Relaxed surfaces of RuCo2Sn3 (Pmma)

Miller indices refer to the conventional cell with roughly a = 5.2 Å, b = 4.4 Å, c = 9.3 Å. A slab's termination, or an adsorbate's site, needn't be the most stable one. Unless it was free, the lattice is the bulk crystal's, which may come from another functional.

A (101) slab (24 Co, 12 Ru and 36 Sn atoms), relaxed in r2SCAN with the first 24 atoms held:
72
Lattice="8.5996 0 0 4.2998 10.5767 0 0 0 27.1905" pbc="T T F"
Co 4.3 0.809 11.987
Co 8.6 0.809 11.987
Sn 4.3 3.427 11.971
Sn 8.6 3.427 11.971
Ru 4.3 6.097 11.987
Ru 8.6 6.097 11.987
Sn 4.3 8.767 12.003
Sn 8.6 8.767 12.003
Sn 2.15 0.602 13.516
Sn 6.45 0.602 13.516
Sn 6.45 6.023 13.599
Sn 10.75 6.023 13.599
Co 4.3 1.87 14.311
Co 8.6 1.87 14.311
Ru 4.3 4.604 14.368
Ru 8.6 4.604 14.368
Co 4.3 7.338 14.424
Co 8.6 7.338 14.424
Co 4.3 9.892 14.368
Co 8.6 9.892 14.368
Sn 2.15 3.185 15.136
Sn 6.45 3.185 15.136
Sn 6.45 8.606 15.219
Sn 10.75 8.606 15.219
Sn 4.3 6.378 7.231
Sn 8.6 6.378 7.231
Ru 4.3 9.067 7.222
Ru 8.6 9.067 7.222
Sn 4.3 1.107 7.312
Sn 8.6 1.107 7.312
Co 4.3 3.766 7.503
Co 8.6 3.766 7.503
Sn 6.45 9.012 8.649
Sn 10.75 9.012 8.649
Sn 2.15 3.446 8.741
Sn 6.45 3.446 8.741
Co 4.3 4.839 9.546
Co 8.6 4.839 9.546
Ru 4.3 7.601 9.588
Ru 8.6 7.601 9.588
Co 4.3 2.256 9.708
Co 8.6 2.256 9.708
Co 4.3 10.264 9.669
Co 8.6 10.264 9.669
Sn 6.45 6.202 10.352
Sn 10.75 6.202 10.352
Sn 2.15 0.936 10.454
Sn 6.45 0.936 10.454
Sn 4.3 0.484 16.662
Sn 8.6 0.484 16.662
Sn 4.3 5.808 16.698
Sn 8.6 5.808 16.698
Co 4.3 8.461 16.75
Co 8.6 8.461 16.75
Ru 4.3 3.114 16.787
Ru 8.6 3.114 16.787
Sn 6.45 8.267 18.304
Sn 10.75 8.267 18.304
Sn 2.15 3.09 18.474
Sn 6.45 3.09 18.474
Co 4.3 4.581 19.02
Co 8.6 4.581 19.02
Co 4.3 6.954 18.964
Co 8.6 6.954 18.964
Co 4.3 9.566 18.982
Co 8.6 9.566 18.982
Ru 4.3 1.532 19.058
Ru 8.6 1.532 19.058
Sn 2.15 0.315 19.92
Sn 6.45 0.315 19.92
Sn 6.45 5.757 20.005
Sn 10.75 5.757 20.005
